Relaxed crystal structures

ZrI2 (R-3), relaxed in r2SCAN+rVV10:
{"group": "R-3", "cell": {"a": 14.567, "c": 10.019}, "sites": [["Zr", "18f", 0.0406, 0.1423, 0.3652], ["I", "18f", 0.0239, 0.5876, 0.1646], ["I", "18f", 0.0516, 0.1788, 0.8285]]}

ZrCl2 (P-1), relaxed in r2SCAN+rVV10:
{"group": "P-1", "cell": {"a": 7.891, "b": 8.072, "c": 8.146, "alpha": 107.72, "beta": 107.89, "gamma": 107.03}, "sites": [["Zr", "2i", 0.0358, 0.1109, 0.3145], ["Zr", "2i", 0.109, 0.3172, 0.0375], ["Zr", "2i", 0.2795, 0.0323, 0.0954], ["Cl", "2i", 0.0793, 0.2282, 0.6872], ["Cl", "2i", 0.1498, 0.4617, 0.3781], ["Cl", "2i", 0.2361, 0.6938, 0.0827], ["Cl", "2i", 0.3172, 0.9245, 0.7797], ["Cl", "2i", 0.3802, 0.1497, 0.4524], ["Cl", "2i", 0.4603, 0.3763, 0.1518]]}

LiZr3S6 (R-3), relaxed in r2SCAN+rVV10:
{"group": "R-3", "cell": {"a": 6.285, "c": 18.55}, "sites": [["Zr", "3a", 0, 0, 0], ["Zr", "6c", 0, 0, 0.328], ["Li", "3b", 0, 0, 0.5], ["S", "18f", 0.3294, -0.0078, 0.0808]]}

NaZr3Se6 (R-3), relaxed in r2SCAN+rVV10:
{"group": "R-3", "cell": {"a": 6.531, "c": 21.398}, "sites": [["Zr", "3a", 0, 0, 0], ["Zr", "6c", 0, 0, 0.3319], ["Na", "3b", 0, 0, 0.5], ["Se", "18f", 0.3326, 0.0007, 0.0749]]}

NaInZr2O6 (R-3), relaxed in r2SCAN+rVV10:
{"group": "R-3", "cell": {"a": 5.554, "c": 16.377}, "sites": [["In", "3a", 0, 0, 0], ["Zr", "6c", 0, 0, 0.3102], ["Na", "3b", 0, 0, 0.5], ["O", "18f", 0.3336, -0.0251, 0.0634]]}

LiMgZr2 (R-3), relaxed in r2SCAN+rVV10:
{"group": "R-3", "cell": {"a": 5.186, "c": 33.218}, "sites": [["Li", "3a", 0, 0, 0], ["Mg", "6c", 0, 0, 0.3333], ["Mg", "3b", 0, 0, 0.5], ["Li", "6c", 0, 0, 0.1664], ["Zr", "18f", 0.3372, -0.001, 0.083]]}

MgZr (P63/mmc), relaxed in r2SCAN+rVV10:
{"group": "P6_3/mmc", "cell": {"a": 3.066, "c": 10.98}, "sites": [["Mg", "2a", 0, 0, 0], ["Zr", "2c", "1/3", "2/3", 0.25]]}

LiRhZr2S6 (R-3), relaxed in r2SCAN+rVV10:
{"group": "R-3", "cell": {"a": 6.13, "c": 18.5}, "sites": [["Rh", "3a", 0, 0, 0], ["Zr", "6c", 0, 0, 0.326], ["Li", "3b", 0, 0, 0.5], ["S", "18f", 0.3122, -0.0106, 0.0789]]}

LiZr2RuS6 (R-3), relaxed in r2SCAN+rVV10:
{"group": "R-3", "cell": {"a": 6.077, "c": 18.537}, "sites": [["Ru", "3a", 0, 0, 0], ["Zr", "6c", 0, 0, 0.3277], ["Li", "3b", 0, 0, 0.5], ["S", "18f", 0.3141, -0.0083, 0.0801]]}

KInZr2O6 (R-3), relaxed in r2SCAN+rVV10:
{"group": "R-3", "cell": {"a": 5.583, "c": 19.142}, "sites": [["In", "3a", 0, 0, 0], ["Zr", "6c", 0, 0, 0.3188], ["K", "3b", 0, 0, 0.5], ["O", "18f", 0.3372, -0.0161, 0.0544]]}

Mg2ZrCd (R-3), relaxed in r2SCAN+rVV10:
{"group": "R-3", "cell": {"a": 5.477, "c": 29.827}, "sites": [["Cd", "3a", 0, 0, 0], ["Zr", "6c", 0, 0, 0.3393], ["Zr", "3b", 0, 0, 0.5], ["Cd", "6c", 0, 0, 0.1646], ["Mg", "18f", 0.3378, 0.0344, 0.0835]]}

LiZr3Te6 (R-3), relaxed in r2SCAN+rVV10:
{"group": "R-3", "cell": {"a": 6.914, "c": 20.828}, "sites": [["Zr", "3a", 0, 0, 0], ["Zr", "6c", 0, 0, 0.334], ["Li", "3b", 0, 0, 0.5], ["Te", "18f", 0.3338, 0.0046, 0.0856]]}

KPdZr2Te6 (R-3), relaxed in r2SCAN+rVV10:
{"group": "R-3", "cell": {"a": 6.902, "c": 25.592}, "sites": [["Pd", "3a", 0, 0, 0], ["Zr", "6c", 0, 0, 0.3349], ["K", "3b", 0, 0, 0.5], ["Te", "18f", 0.3222, 0.0071, 0.0662]]}

Li2Zr6Ru3Cl6 (R-3), relaxed in r2SCAN+rVV10:
{"group": "R-3", "cell": {"a": 6.262, "c": 29.829}, "sites": [["Ru", "3a", 0, 0, 0], ["Ru", "6c", 0, 0, 0.333], ["Zr", "18f", 0.3336, 0.0008, 0.0514], ["Cl", "18f", 0.3335, 0.3256, 0.117], ["Li", "6c", 0, 0, 0.1667]]}

LiRhZr2S6 (R-3), relaxed in r2SCAN:
{"group": "R-3", "cell": {"a": 6.161, "c": 18.898}, "sites": [["Rh", "3a", 0, 0, 0], ["Zr", "6c", 0, 0, 0.3258], ["Li", "3b", 0, 0, 0.5], ["S", "18f", 0.3119, -0.0117, 0.0768]]}
